Relaxed surfaces of TiW3Ta4 (R3m)

Miller indices refer to the conventional cell with roughly a = 4.6 Å, c = 22.4 Å. A slab's termination, or an adsorbate's site, needn't be the most stable one. Unless it was free, the lattice is the bulk crystal's, which may come from another functional.

A (11-20) slab (20 Ta, 5 Ti and 15 W atoms), relaxed in r2SCAN:
40
Lattice="7.9072 0 0 2.6357 7.4932 0 0 0 24.0304" pbc="T T F"
Ta 2.635 4.652 7.448
Ti 7.908 0.086 7.548
Ta 5.279 3.68 7.49
Ta 7.888 5.707 7.52
W 5.267 0.946 7.552
Ta 2.644 1.778 7.562
W 7.929 2.889 7.574
W 5.268 6.484 7.567
W 1.321 0.931 9.746
W 3.95 2.828 9.73
Ta 1.325 3.723 9.733
Ta 6.588 4.696 9.722
Ta 3.95 5.657 9.725
W 9.224 6.531 9.723
Ti 3.954 0.033 9.758
Ta 6.584 1.828 9.757
Ti 7.903 0.052 12.015
W 5.271 0.937 12.015
Ta 2.63 1.804 12.015
W 7.907 2.846 12.015
Ta 5.268 3.701 12.015
Ta 2.638 4.696 12.015
Ta 7.91 5.694 12.015
W 5.264 6.509 12.015
Ti 3.954 0.033 14.272
W 1.321 0.931 14.284
Ta 6.584 1.828 14.274
W 3.95 2.828 14.3
Ta 1.325 3.723 14.297
Ta 6.588 4.696 14.309
Ta 3.95 5.657 14.306
W 9.224 6.531 14.307
Ti 7.908 0.086 16.482
W 5.267 0.946 16.478
Ta 2.644 1.778 16.468
W 7.929 2.889 16.457
Ta 5.279 3.68 16.541
Ta 7.888 5.707 16.511
W 5.268 6.484 16.464
Ta 2.635 4.652 16.583

A (01-18) slab (20 Ta, 5 Ti and 15 W atoms), relaxed in r2SCAN with the first 8 atoms held:
40
Lattice="4.5652 0 0 0 12.9345 0 0 0 24.1749" pbc="T T F"
Ta 0 3.282 12.031
Ti 0 0.117 12.127
W 2.283 1.703 12.084
W 2.283 4.955 12.111
Ta 0 6.531 12.052
Ta 2.283 8.179 12.097
Ta 0 9.83 12.144
W 2.283 11.382 12.054
Ta 0 0.05 7.55
Ta 2.283 1.713 7.515
Ta 0 3.412 7.634
W 2.283 4.908 7.606
Ti 0 6.564 7.581
W 2.283 8.165 7.599
Ta 0 9.714 7.557
W 2.283 11.428 7.654
Ta 2.283 0.14 9.847
W 0 1.694 9.755
Ti 2.283 3.334 9.822
W 0 4.931 9.808
Ta 2.283 6.51 9.768
W 0 8.183 9.81
Ta 2.283 9.767 9.792
Ta 0 11.406 9.794
Ta 2.283 0.059 14.33
Ta 2.283 3.267 14.331
W 0 1.711 14.401
Ta 0 4.939 14.418
Ta 2.283 6.598 14.409
W 0 8.166 14.357
Ti 2.283 9.83 14.395
W 0 11.407 14.356
W 2.283 4.869 16.483
Ta 0 9.781 16.535
Ta 0 3.313 16.616
Ti 0 6.661 16.64
W 2.283 8.236 16.558
W 2.283 11.416 16.57
Ta 0 12.927 16.587
Ta 2.283 1.67 16.678

A (21-31) slab (28 Ta, 7 Ti and 21 W atoms), relaxed in r2SCAN with the first 22 atoms held:
56
Lattice="7.9432 0 0 -3.9356 11.4192 0 0 0 25.1483" pbc="T T F"
Ta 1.264 2.261 10.624
W 6.583 1.356 10.808
Ta 3.931 0.442 10.995
W -2.619 10.961 11.179
Ta 2.743 10.071 11.36
W 0.054 9.144 11.549
Ti -2.578 8.237 11.734
Ta 2.679 7.311 11.923
Ta -0.048 6.371 12.115
W 5.271 5.467 12.299
Ta 2.619 4.553 12.486
W 0.005 3.652 12.67
Ta 5.367 2.762 12.851
W 2.678 1.835 13.04
Ti 0.046 0.928 13.225
Ta 5.303 0.003 13.414
Ta -1.359 10.482 13.606
W 3.96 9.578 13.79
Ta 1.307 8.663 13.977
W -1.307 7.763 14.161
Ta 4.055 6.873 14.342
W 1.366 5.946 14.531
Ta 2.747 6.35 7.658
Ta -0.031 5.373 7.835
Ta 2.579 3.638 8.051
W 5.208 4.512 8.06
W -0.014 2.773 8.29
Ta 5.349 1.844 8.433
W 2.706 0.941 8.667
Ti 0.076 0.06 8.808
Ta 1.367 10.523 8.901
Ta -1.372 9.644 9.178
W 3.89 8.663 9.333
Ta 1.252 7.772 9.489
W -1.345 6.88 9.664
Ta 4.006 5.958 9.924
W 1.33 5.042 10.064
Ti -1.287 4.118 10.279
Ta 3.984 3.186 10.417
Ti -1.273 5.03 14.686
Ta 4.003 4.103 14.926
Ta 1.309 3.175 15.029
W 6.631 2.261 15.273
Ta 3.972 1.293 15.516
W 1.382 0.443 15.659
Ta 2.752 10.958 15.807
W 0.073 9.955 15.975
Ti -2.575 9.106 16.17
Ta 2.638 8.209 16.412
Ta -0.047 7.249 16.492
W 5.274 6.37 16.672
Ta 2.634 5.496 16.912
W 0.021 4.544 17.034
W 2.67 2.889 17.24
Ta 5.427 3.741 17.188
Ti 0.087 1.938 17.461

A (11-29) slab (28 Ta, 7 Ti and 21 W atoms), relaxed in r2SCAN with the first 21 atoms held:
56
Lattice="7.9072 0 0 -1.3179 10.1509 0 0 0 26.4589" pbc="T T F"
Ta 0 4.2 11.255
W 3.954 7.76 11.416
Ta 1.318 1.194 11.6
W 5.271 4.809 11.812
Ta 1.318 8.403 12.004
Ta 6.589 1.926 12.269
Ti 2.636 5.567 12.505
W 6.589 9.167 12.702
Ta 3.954 2.66 12.94
W 0 6.22 13.101
Ta 3.954 9.805 13.285
W 1.318 3.269 13.497
Ta 5.271 6.863 13.689
Ta 2.636 0.386 13.954
Ti 6.589 4.028 14.19
W 2.636 7.627 14.387
Ta 0 1.12 14.625
W 3.954 4.68 14.786
Ta 0 8.265 14.97
W 5.271 1.73 15.182
Ta 1.318 5.323 15.374
Ti 6.558 10.137 7.645
W 4.033 3.539 7.945
Ta -0.018 7.29 8.066
W 5.349 0.72 8.237
Ta 1.393 4.317 8.32
W 5.364 7.961 8.512
Ta 2.702 1.33 8.707
Ta 6.587 4.962 8.788
Ti 2.716 8.613 9.101
W 0.035 2.104 9.303
Ta 3.969 5.765 9.511
W 0.007 9.302 9.73
Ta 5.282 2.755 9.979
W 1.284 6.349 10.1
Ta 5.273 9.944 10.361
Ta 2.63 3.461 10.558
Ti 6.581 7.072 10.792
W 3.946 0.532 11.009
Ta 5.289 9.013 15.67
Ti 2.644 2.49 15.854
W 6.607 6.087 16.099
Ta 2.62 9.696 16.273
W 0.015 3.129 16.48
Ta 3.941 6.698 16.589
W 1.284 0.165 16.901
Ta 5.235 3.8 17.087
Ta 1.343 7.444 17.449
Ti 6.487 0.97 17.536
W 2.605 4.524 17.723
W 3.823 1.564 17.98
Ta 6.537 8.085 17.971
Ta -0.079 5.141 18.247
W 3.924 8.699 18.282
Ta 1.333 2.306 18.519
Ta 5.062 5.934 18.828

A (0 2 -2 13) slab (32 Ta, 8 Ti and 24 W atoms), relaxed in r2SCAN with the first 25 atoms held:
64
Lattice="4.5652 0 0 2.2826 22.7619 0 0 0 25.1096" pbc="T T F"
Ta 4.565 13.323 10.635
Ta 4.565 10.089 10.94
W 2.283 11.762 10.851
W 2.283 8.523 11.152
W 2.283 5.281 11.449
Ti 4.565 6.949 11.355
Ta 4.565 3.746 11.696
Ta 2.283 2.099 11.814
Ta 4.565 0.454 11.936
Ta 2.283 19.982 12.242
W 4.565 21.655 12.153
W 4.565 18.416 12.453
Ti 2.283 16.843 12.656
W 4.565 15.175 12.751
Ta 2.283 13.639 12.997
Ta 4.565 11.992 13.116
Ta 2.283 10.348 13.238
Ta 2.283 7.113 13.543
W 4.565 8.786 13.454
W 4.565 5.547 13.755
Ti 2.283 3.974 13.958
W 4.565 2.306 14.052
Ta 2.283 0.77 14.299
Ta 2.283 21.885 14.417
Ta 4.565 20.241 14.539
Ti 2.282 22.666 7.647
W 4.565 21.026 7.73
Ta 4.565 17.909 7.914
Ta 2.282 19.616 7.863
Ta 2.282 16.296 8.112
Ta 2.282 13.048 8.442
W 4.565 14.783 8.355
W 4.565 11.517 8.623
Ti 2.282 9.924 8.781
W 4.565 8.257 8.969
Ta 4.565 5.081 9.202
Ta 2.283 6.779 9.162
Ta 2.282 3.447 9.398
Ta 2.283 0.22 9.631
W 4.566 1.917 9.616
W 2.283 21.403 9.888
Ti 4.565 19.808 10.05
W 2.282 18.154 10.153
Ta 4.565 16.618 10.393
Ta 2.282 14.956 10.508
Ta 4.565 17.042 14.845
W 2.283 18.689 14.75
W 2.283 15.468 15.02
Ti 4.565 13.903 15.151
Ta 4.565 10.562 15.522
W 2.282 12.173 15.476
Ta 4.565 7.296 15.8
Ta 2.282 8.959 15.763
W 2.283 5.79 15.951
Ta 4.565 4.156 16.073
W 2.283 2.614 16.261
Ti 4.565 1.052 16.486
W 4.565 22.051 16.535
Ta 2.283 20.519 16.801
Ta 4.565 18.887 17.026
Ta 2.283 17.263 17.092
W 4.565 15.697 17.202
W 4.565 12.685 17.254
Ta 2.283 14.204 17.348

A (12-32) slab (28 Ta, 7 Ti and 21 W atoms), relaxed in r2SCAN with the first 20 atoms held:
56
Lattice="9.1617 0 0 -2.3372 9.9657 0 0 0 24.9058" pbc="T T F"
W 2.317 0.505 10.783
W 6.84 0.544 10.792
Ta 0.041 2.063 11.15
Ta 4.508 2.141 11.168
W 2.27 3.673 11.529
Ta 6.839 3.682 11.531
Ta 0.004 5.225 11.894
Ti 4.51 5.277 11.906
W 2.228 6.839 12.274
W 6.866 6.8 12.264
Ta -0.104 8.436 12.649
Ta 4.591 8.358 12.631
Ta 4.564 0.012 13.012
W 9.157 0.003 13.01
Ti 2.235 1.606 13.387
Ta 6.891 1.555 13.375
W 4.591 3.13 13.746
W -0.047 3.169 13.755
Ta 2.316 4.688 14.112
Ta 6.783 4.766 14.131
Ti 4.544 6.341 7.735
Ta -0.003 6.36 7.683
W 6.896 7.909 7.992
W 2.215 7.982 8.013
Ta 4.612 9.38 8.311
Ta -0.12 9.457 8.281
Ta 4.588 1.099 8.561
W -0.007 1.061 8.658
Ta 6.907 2.573 8.94
Ti 2.213 2.662 8.988
W 4.585 4.092 9.351
W -0.06 4.168 9.351
Ta 2.295 5.718 9.64
Ta 6.811 5.756 9.628
W 4.551 7.322 10.084
Ta -0.041 7.353 10.101
Ta 2.27 8.917 10.432
Ti 6.806 8.918 10.455
Ta -0.044 6.295 14.476
W 4.539 6.302 14.47
Ta 2.264 7.861 14.792
Ti 6.794 7.885 14.773
W -0.03 9.438 15.352
W 4.508 9.468 15.351
Ta 0.048 1.084 15.537
Ta 4.525 1.15 15.57
W 2.26 2.667 15.917
Ta 6.876 2.64 16.029
Ta 0.026 4.168 16.3
Ti 4.485 4.213 16.278
W 6.874 5.752 16.586
W 2.208 5.861 16.601
Ta 4.582 7.194 16.942
Ta -0.112 7.275 17.01
W 6.791 8.786 17.056
Ta 2.254 8.844 17.192

A (01-15) slab (16 Ta, 4 Ti and 12 W atoms), relaxed in r2SCAN with the first 12 atoms held:
32
Lattice="4.5652 0 0 2.2826 9.9783 0 0 0 26.3696" pbc="T T F"
Ta 4.565 4.272 11.175
Ta 2.283 2.655 11.508
Ta 4.565 1.04 11.843
W 4.565 9.499 12.261
Ta 2.283 7.852 12.568
W 4.565 6.327 12.982
Ti 2.283 4.793 13.388
W 4.565 3.152 13.699
Ta 2.283 1.662 14.144
Ta 4.565 0.044 14.476
Ta 4.565 8.408 14.812
W 2.283 6.888 15.23
Ti 2.282 9.903 7.662
W 4.565 8.287 7.957
Ta 2.283 6.9 8.28
Ta 4.565 5.212 8.535
Ta 2.283 3.657 8.927
W 4.565 2.184 9.347
Ta 2.282 0.499 9.583
W 2.283 8.949 10.048
Ti 4.565 7.39 10.418
W 2.283 5.766 10.742
Ta 4.565 5.278 15.532
W 2.282 3.739 15.911
Ti 4.565 2.205 16.244
W 2.282 0.548 16.794
Ta 2.282 8.929 17.062
Ta 4.564 7.381 17.502
Ta 2.282 5.8 17.75
W 4.564 4.264 18.049
Ta 2.281 2.801 18.381
W 4.563 1.278 18.49

A (0 1 -1 11) slab (24 Ta, 6 Ti and 18 W atoms), relaxed in r2SCAN with the first 18 atoms held:
48
Lattice="4.5652 0 0 2.2826 16.3186 0 0 0 25.4854" pbc="T T F"
W 4.565 7.674 10.774
Ti 2.283 9.317 11.081
W 4.565 10.893 11.261
Ta 2.283 12.464 11.43
W 4.565 14.11 11.744
Ta 2.283 15.678 11.907
Ta 2.283 0.985 12.182
Ta 4.565 2.612 12.461
W 2.283 4.162 12.589
Ti 4.565 5.805 12.896
W 2.283 7.381 13.076
Ta 4.565 8.952 13.245
W 2.283 10.598 13.559
Ta 4.565 12.166 13.722
Ta 2.283 13.791 13.998
Ta 4.565 15.419 14.276
W 4.565 0.65 14.405
Ti 2.283 2.292 14.712
Ti 4.565 0.093 7.62
W 2.282 1.684 7.776
Ta 4.565 3.147 7.907
W 2.283 4.855 8.254
Ta 4.565 6.379 8.352
Ta 2.282 8.014 8.564
Ta 4.565 9.69 8.907
W 2.283 11.171 9.066
Ti 4.565 12.81 9.256
W 2.282 14.35 9.466
Ta 4.565 15.933 9.614
W 4.565 1.287 9.936
Ta 2.283 2.869 10.133
Ta 4.565 4.509 10.365
Ta 2.283 6.141 10.65
W 4.565 3.847 14.872
Ta 2.283 5.422 15.064
W 4.565 7.04 15.346
Ta 2.283 8.607 15.487
Ta 4.565 10.309 15.95
Ta 2.283 11.934 16.041
W 4.565 13.476 16.112
Ti 2.283 15.167 16.478
W 2.282 0.395 16.633
Ta 4.565 1.931 16.808
W 2.283 3.544 17.074
Ta 4.565 5.01 17.292
Ta 2.283 6.67 17.611
Ta 4.565 8.191 17.759
W 2.282 9.706 17.767

A (1 1 -2 15) slab (36 Ta, 9 Ti and 27 W atoms), relaxed in r2SCAN with the first 26 atoms held:
72
Lattice="7.9072 0 0 -1.3179 13.653 0 0 0 25.9856" pbc="T T F"
Ta 3.954 4.237 11.019
W 2.636 12.553 11.208
Ta 2.636 7.235 11.427
W 2.636 1.854 11.549
Ti 1.318 10.16 11.722
Ta 1.318 4.781 11.848
Ta 0 13.031 11.937
W 0 7.688 12.117
Ta 0 2.329 12.272
W 6.589 10.645 12.461
Ta 6.589 5.327 12.679
W 5.271 13.599 12.802
Ti 5.271 8.252 12.975
Ta 5.271 2.873 13.1
Ta 3.954 11.123 13.189
W 3.954 5.78 13.369
Ta 3.954 0.421 13.525
W 2.636 8.737 13.714
Ta 2.636 3.419 13.932
W 1.318 11.691 14.054
Ti 1.318 6.344 14.228
Ta 1.318 0.965 14.353
Ta 0 9.215 14.442
W 0 3.872 14.622
Ta 6.589 12.166 14.777
W 6.589 6.829 14.967
W -0.056 4.728 7.751
Ta 6.537 12.974 7.89
Ti 6.576 2.226 8.065
W 6.509 7.524 8.076
Ta 5.309 10.485 8.185
Ta 5.281 5.07 8.271
W 4.041 13.412 8.462
Ta 3.969 8.068 8.553
W 4.03 2.699 8.73
Ta 2.659 11.12 8.921
W 2.646 5.673 9.068
Ti 2.701 0.33 9.206
Ta 1.299 8.637 9.225
Ta 1.362 3.201 9.413
W -0.007 11.51 9.603
Ta 0.01 6.163 9.836
W 0.012 0.786 9.968
Ta 6.577 9.131 10.184
W 6.597 3.748 10.29
Ti 5.271 12.033 10.464
Ta 5.246 6.676 10.592
Ta 5.273 1.278 10.718
W 3.919 9.614 10.837
Ta 6.594 1.506 15.15
W 5.31 9.777 15.306
Ti 5.274 4.462 15.438
Ta 3.937 12.72 15.643
Ta 3.957 7.339 15.689
W 3.959 1.995 15.898
Ta 2.646 10.241 15.963
W 2.632 4.941 16.206
Ta 1.282 13.244 16.447
W 1.296 7.863 16.577
Ti 1.22 2.525 16.747
Ta -0.067 5.399 16.931
Ta 0.059 10.761 16.95
W 7.842 0.021 17.049
Ta 6.565 8.288 17.289
W 6.529 3.038 17.416
Ta 5.269 11.289 17.592
W 5.209 5.982 17.72
Ti 5.354 0.703 17.85
Ta 4.048 3.594 17.993
Ta 3.898 8.89 18.018
W 2.714 11.655 18.076
Ta 2.647 6.406 18.307

A (11-23) slab (20 Ta, 5 Ti and 15 W atoms), relaxed in r2SCAN with the first 15 atoms held:
40
Lattice="7.9072 0 0 -1.3179 7.8331 0 0 0 25.5278" pbc="T T F"
W 0 1.385 10.986
Ta 5.271 2.212 11.238
Ta 2.636 3.161 11.527
Ta 0 4.112 11.817
W 5.271 4.902 12.058
Ti 2.636 5.884 12.357
W 0 6.73 12.614
Ta 5.271 7.563 12.868
W 3.954 0.72 13.17
Ta 1.318 1.547 13.422
Ta 6.589 2.495 13.711
Ta 3.954 3.447 14.001
W 1.318 4.237 14.241
Ti 6.589 5.219 14.54
W 3.954 6.065 14.798
Ta 0.023 5.594 7.688
W 5.408 6.275 7.936
Ti 2.684 7.23 8.174
W 1.371 0.248 8.359
Ta 6.646 1.023 8.582
W 4.004 1.997 8.866
Ta 1.371 2.876 9.045
Ta 6.558 3.806 9.228
Ta 3.945 4.722 9.602
W 1.29 5.599 9.904
Ti 6.575 6.511 10.224
W 3.963 7.386 10.455
Ta 2.636 0.425 10.729
Ta 1.303 6.93 15.026
W 0.006 0.048 15.35
Ta 5.27 0.895 15.53
Ta 2.693 1.839 16.043
Ta 0.01 2.787 16.204
W 5.282 3.543 16.412
Ti 2.599 4.657 16.714
W -0.056 5.454 16.908
Ta 5.233 6.264 17.15
W 2.604 7.293 17.333
Ta 1.21 0.117 17.666
Ta 6.386 1.14 17.851
